Relaxed surfaces of La2Ba13Ti16O48 (R3m)

Miller indices refer to the conventional cell with roughly a = 11.3 Å, c = 27.7 Å. A slab's termination, or an adsorbate's site, needn't be the most stable one. Unless it was free, the lattice is the bulk crystal's, which may come from another functional.

A (01-12) slab (26 Ba, 4 La, 96 O and 32 Ti atoms), relaxed in r2SCAN with the first 79 atoms held:
158
Lattice="11.2801 0 0 0 11.3153 0 0 0 29.8271" pbc="T T F"
O 4.264 1.324 11.828
O 7.017 1.324 11.828
O 1.359 4.218 11.836
O 9.921 4.218 11.836
O 1.381 6.96 11.816
O 9.899 6.96 11.816
O 4.289 9.886 11.826
O 6.992 9.886 11.826
O 1.451 1.357 11.873
O 9.829 1.357 11.873
O 4.216 4.18 11.861
O 7.064 4.18 11.861
O 4.176 7.066 11.86
O 7.104 7.066 11.86
O 1.396 9.829 11.875
O 9.885 9.829 11.875
Ti 2.833 0.079 11.961
Ti 8.447 0.079 11.961
Ti 0 2.937 11.961
Ti 5.64 2.985 12.025
Ti 2.898 5.742 12.029
Ti 8.383 5.742 12.029
Ti 5.64 8.534 12.024
Ti 0 8.556 11.964
O 0 2.808 13.839
O 2.842 11.286 13.843
O 8.438 11.286 13.843
Ba 0 0.032 13.929
Ba 5.64 0.03 13.93
O 5.64 2.761 13.878
Ba 2.827 2.882 13.939
Ba 8.453 2.882 13.939
Ba 0 5.689 13.933
O 2.757 5.652 13.87
O 8.523 5.652 13.87
O 0 8.438 13.852
Ba 2.842 8.505 13.935
O 5.64 8.54 13.859
Ba 8.439 8.505 13.935
O 4.248 1.338 15.928
O 7.032 1.338 15.928
O 1.447 1.365 15.889
O 9.833 1.365 15.889
Ti 5.64 3.008 15.914
O 1.369 4.216 15.907
O 4.221 4.192 15.944
O 7.059 4.192 15.944
O 9.912 4.216 15.907
Ti 2.874 5.776 15.943
Ti 8.407 5.776 15.943
O 1.384 6.99 15.941
O 9.896 6.99 15.941
O 4.17 7.074 15.941
O 7.11 7.074 15.941
O 1.391 9.84 15.898
O 9.89 9.84 15.898
O 4.27 9.883 15.913
O 7.01 9.883 15.913
Ti 2.841 0.104 15.986
Ti 8.439 0.104 15.986
Ti 0 2.957 15.987
Ti 0 8.57 15.974
Ti 5.64 8.584 15.966
O 5.64 2.715 17.849
O 0 2.852 17.846
Ba 0 0.064 17.943
Ba 2.817 2.881 17.923
Ba 8.464 2.881 17.923
O 2.735 5.643 17.855
O 8.545 5.643 17.855
Ba 5.64 5.715 17.898
O 0 8.389 17.867
Ba 2.822 8.536 17.921
O 5.64 8.517 17.853
Ba 8.458 8.536 17.921
O 2.889 11.299 17.853
O 8.391 11.299 17.853
La 5.64 0.15 17.994
La 0 5.772 17.968
O 1.471 1.302 7.908
O 9.809 1.302 7.908
O 4.248 4.124 7.925
O 7.032 4.124 7.925
O 4.177 6.971 7.915
O 7.103 6.971 7.915
O 1.39 9.771 7.919
O 9.89 9.771 7.919
O 4.27 1.247 8.018
O 7.01 1.247 8.018
O 1.348 4.168 7.987
O 9.932 4.168 7.987
O 1.369 6.901 8.018
O 9.911 6.901 8.018
Ti 0 8.583 8.044
O 4.291 9.837 7.988
O 6.989 9.837 7.988
Ti 2.817 0.083 8.056
Ti 8.463 0.083 8.056
Ti 0 2.939 8.062
Ti 5.64 2.941 8.064
Ti 2.836 5.744 8.071
Ti 8.444 5.744 8.071
Ti 5.64 8.584 8.068
Ba 0 0.015 9.849
La 5.64 0.057 9.771
La 0 5.741 9.795
O 5.64 2.743 9.901
O 0 2.792 9.891
Ba 2.823 2.842 9.864
Ba 8.458 2.842 9.864
O 2.789 5.603 9.892
O 8.491 5.603 9.892
Ba 5.64 5.687 9.888
O 0 8.386 9.891
Ba 2.821 8.493 9.867
O 5.64 8.46 9.881
Ba 8.459 8.493 9.867
O 2.861 11.261 9.892
O 8.419 11.261 9.892
O 4.277 1.367 19.847
O 7.003 1.367 19.847
O 1.471 1.479 19.914
O 9.809 1.479 19.914
O 4.233 4.223 19.925
O 7.047 4.223 19.925
O 1.367 4.292 19.854
O 9.913 4.292 19.854
O 1.381 7.026 19.856
O 9.9 7.026 19.856
O 4.203 7.069 19.925
O 7.077 7.069 19.925
O 1.453 9.867 19.906
O 4.282 9.922 19.865
O 6.998 9.922 19.865
O 9.827 9.867 19.906
Ti 2.747 0.068 20.023
Ti 8.534 0.068 20.023
Ti 0 2.851 20.017
Ti 5.64 2.88 19.969
Ti 2.796 5.721 19.959
Ti 8.484 5.721 19.959
Ti 0 8.625 20.017
Ti 5.64 8.585 19.959
O 2.973 0.013 21.815
Ba 5.64 0.047 21.821
O 8.307 0.013 21.815
Ba 2.764 2.824 21.834
O 5.64 2.807 21.842
Ba 8.516 2.824 21.834
O 0 3.007 21.819
Ba 0 5.694 21.821
O 2.797 5.653 21.839
Ba 5.64 5.707 21.784
O 8.483 5.653 21.839
O 0 8.354 21.806
O 5.64 8.501 21.84
Ba 2.774 8.582 21.83
Ba 8.506 8.582 21.83
